Relaxed surfaces of TiZnAl5As7 (P1)

Miller indices refer to the conventional cell with roughly a = 6.9 Å, b = 6.9 Å, c = 6.9 Å, alpha = 99.6°, beta = 99.6°, gamma = 99.6°. A slab's termination, or an adsorbate's site, needn't be the most stable one. Unless it was free, the lattice is the bulk crystal's, which may come from another functional.

A (1-32) slab (20 Al, 28 As, 4 Ti and 4 Zn atoms), relaxed in RPBE with the first 28 atoms held:
56
Lattice="10.0286 0 0 -3.2585 16.515 0 0 0 20.9458" pbc="T T F"
As 2.745 7.331 5.926
As 2.606 0.2 5.962
As 9.353 2.604 6.007
As 6.021 4.937 5.986
As 6.046 11.81 6.035
As 2.704 14.313 6.04
Ti 6.698 9.455 6.108
As -0.945 9.506 6.229
Zn 0.382 7.376 6.598
Al 0.263 0.455 6.689
Al 7.011 2.813 6.703
Al 3.678 5.205 6.669
Al 3.74 12.156 6.689
Al 0.335 14.605 6.732
Al 3.335 1.146 8.169
As 5.846 1.194 8.152
Al 0.01 3.583 8.241
As 2.54 3.55 8.161
As -0.826 5.915 8.185
Al 6.726 5.91 8.2
Al 3.377 8.268 8.157
As 5.902 8.297 8.211
As 2.573 10.637 8.2
Al 0.072 10.682 8.175
As -0.768 13.006 8.185
Zn 6.762 12.974 8.21
Ti 3.421 15.367 8.183
As 5.907 15.384 8.195
As 2.531 7.058 10.212
As -0.756 9.458 10.211
As 5.816 11.733 10.227
As -0.753 16.491 10.24
As 9.183 2.362 10.261
Ti 3.392 4.721 10.308
As 5.897 4.739 10.286
Al -0.004 7.023 10.29
Al 6.742 9.408 10.348
Al 3.329 11.767 10.325
Al 0.068 14.118 10.269
As 2.582 14.174 10.268
Al 10.006 0.011 10.355
Zn 6.666 2.282 10.463
Al 0.279 3.953 11.713
Al 6.878 13.312 11.717
Al 3.702 1.501 11.758
Al 7.037 6.325 11.804
Zn 3.763 8.508 11.845
Al 3.678 15.761 11.836
Ti -0.052 10.576 12.33
As 2.337 10.581 12.272
As -0.766 12.935 12.297
As 2.633 3.646 12.413
As -0.653 6.08 12.522
As 6.041 15.477 12.511
As 6.112 8.448 12.558
As 5.935 1.292 12.68

A (1-32) slab with H added as an adsorbate (20 Al, 28 As, 1 H, 4 Ti and 4 Zn atoms, net moment 1 μB), relaxed in RPBE with the first 28 atoms held:
57
Lattice="10.0286 0 0 -3.2585 16.515 0 0 0 20.9458" pbc="T T F"
As 2.745 7.331 5.926
As 2.606 0.2 5.962
As 9.353 2.604 6.007
As 6.021 4.937 5.986
As 6.046 11.81 6.035
As 2.704 14.313 6.04
Ti 6.698 9.455 6.108
As -0.945 9.506 6.229
Zn 0.382 7.376 6.598
Al 0.263 0.455 6.689
Al 7.011 2.813 6.703
Al 3.678 5.205 6.669
Al 3.74 12.156 6.689
Al 0.335 14.605 6.732
Al 3.335 1.146 8.169
As 5.846 1.194 8.152
Al 0.01 3.583 8.241
As 2.54 3.55 8.161
As -0.826 5.915 8.185
Al 6.726 5.91 8.2
Al 3.377 8.268 8.157
As 5.902 8.297 8.211
As 2.573 10.637 8.2
Al 0.072 10.682 8.175
As -0.768 13.006 8.185
Zn 6.762 12.974 8.21
Ti 3.421 15.367 8.183
As 5.907 15.384 8.195
As 9.182 2.348 10.244
As 5.895 4.664 10.236
As 2.514 7.081 10.225
Al 6.784 9.498 10.234
As 2.576 14.186 10.244
As -0.759 16.5 10.225
Ti 3.384 4.732 10.309
Al -0.009 7.009 10.282
As -0.755 9.419 10.261
As 5.851 11.792 10.252
Al 0.04 14.122 10.304
Zn 6.667 2.211 10.443
Al 3.351 11.772 10.384
Al 6.742 16.512 10.358
Ti 0.464 11.255 11.499
Al 0.291 3.908 11.705
Al 6.951 13.375 11.746
Al 3.707 1.48 11.751
Al 7.139 6.094 11.773
Al 3.67 15.759 11.819
Zn 3.374 8.711 11.881
As 5.855 8.164 12.184
As 2.647 3.638 12.398
As -0.599 6.042 12.549
As -0.749 13.196 12.503
As 6.018 15.505 12.519
As 2.654 10.897 12.629
As 5.934 1.29 12.678
H 6.567 8.882 13.328

A (1-32) slab with H added as an adsorbate (20 Al, 28 As, 1 H, 4 Ti and 4 Zn atoms, net moment 1 μB), relaxed in RPBE with the first 28 atoms held:
57
Lattice="10.0286 0 0 -3.2585 16.515 0 0 0 20.9458" pbc="T T F"
As 2.745 7.331 5.926
As 2.606 0.2 5.962
As 9.353 2.604 6.007
As 6.021 4.937 5.986
As 6.046 11.81 6.035
As 2.704 14.313 6.04
Ti 6.698 9.455 6.108
As -0.945 9.506 6.229
Zn 0.382 7.376 6.598
Al 0.263 0.455 6.689
Al 7.011 2.813 6.703
Al 3.678 5.205 6.669
Al 3.74 12.156 6.689
Al 0.335 14.605 6.732
Al 3.335 1.146 8.169
As 5.846 1.194 8.152
Al 0.01 3.583 8.241
As 2.54 3.55 8.161
As -0.826 5.915 8.185
Al 6.726 5.91 8.2
Al 3.377 8.268 8.157
As 5.902 8.297 8.211
As 2.573 10.637 8.2
Al 0.072 10.682 8.175
As -0.768 13.006 8.185
Zn 6.762 12.974 8.21
Ti 3.421 15.367 8.183
As 5.907 15.384 8.195
As 2.552 7.061 10.231
As -0.76 9.407 10.227
As 5.872 11.757 10.237
As 2.56 14.101 10.203
As -0.793 16.473 10.204
Zn 6.715 2.387 10.273
As 9.205 2.355 10.268
Ti 3.36 4.727 10.318
As 5.861 4.764 10.287
Al 0.013 7.008 10.291
Al 0.016 14.084 10.337
Al 6.706 16.5 10.347
Al 6.753 9.411 10.359
Al 3.373 11.685 10.395
Ti 0.466 11.215 11.465
Al 0.23 3.979 11.735
Al 3.391 1.568 11.765
Al 7.03 6.353 11.8
Al 6.995 13.288 11.756
Al 3.803 15.501 11.756
Zn 3.755 8.602 11.859
As 5.757 1.038 12.231
As 2.58 3.72 12.508
As -0.669 6.089 12.532
As 6.098 8.445 12.548
As 2.609 10.711 12.543
As -0.717 13.18 12.541
As 6.086 15.458 12.55
H 6.256 1.769 13.467

A (1-32) slab (20 Al, 28 As, 4 Ti and 4 Zn atoms), relaxed in RPBE with the first 28 atoms held:
56
Lattice="10.0286 0 0 -3.2585 16.515 0 0 0 20.9458" pbc="T T F"
As 2.745 7.331 5.926
As 2.606 0.2 5.962
As 9.353 2.604 6.007
As 6.021 4.937 5.986
As 6.046 11.81 6.035
As 2.704 14.313 6.04
Ti 6.698 9.455 6.108
As -0.945 9.506 6.229
Zn 0.382 7.376 6.598
Al 0.263 0.455 6.689
Al 7.011 2.813 6.703
Al 3.678 5.205 6.669
Al 3.74 12.156 6.689
Al 0.335 14.605 6.732
Al 3.335 1.146 8.169
As 5.846 1.194 8.152
Al 0.01 3.583 8.241
As 2.54 3.55 8.161
As -0.826 5.915 8.185
Al 6.726 5.91 8.2
Al 3.377 8.268 8.157
As 5.902 8.297 8.211
As 2.573 10.637 8.2
Al 0.072 10.682 8.175
As -0.768 13.006 8.185
Zn 6.762 12.974 8.21
Ti 3.421 15.367 8.183
As 5.907 15.384 8.195
As 2.452 0.076 10.245
As 2.55 7.082 10.224
As 5.952 11.751 10.24
As 2.525 14.113 10.214
As 9.161 2.374 10.253
Ti 3.385 4.736 10.304
As 5.885 4.731 10.276
Al 0.023 7.028 10.293
As -0.699 9.479 10.304
Al -0.044 14.257 10.293
Al 9.948 0.024 10.362
Al 6.795 9.397 10.351
Al 3.509 11.728 10.352
Zn 6.652 2.279 10.465
Ti 0.657 11.474 10.956
Al 0.265 3.961 11.706
Al 6.998 13.371 11.719
Al 3.699 1.544 11.782
Al 7.045 6.316 11.791
Zn 3.808 8.584 11.808
Al 3.631 15.696 11.822
As 2.459 10.659 12.345
As 2.623 3.677 12.418
As -0.685 13.048 12.392
As -0.648 6.079 12.516
As 6.135 8.44 12.537
As 5.997 15.472 12.505
As 5.931 1.249 12.669
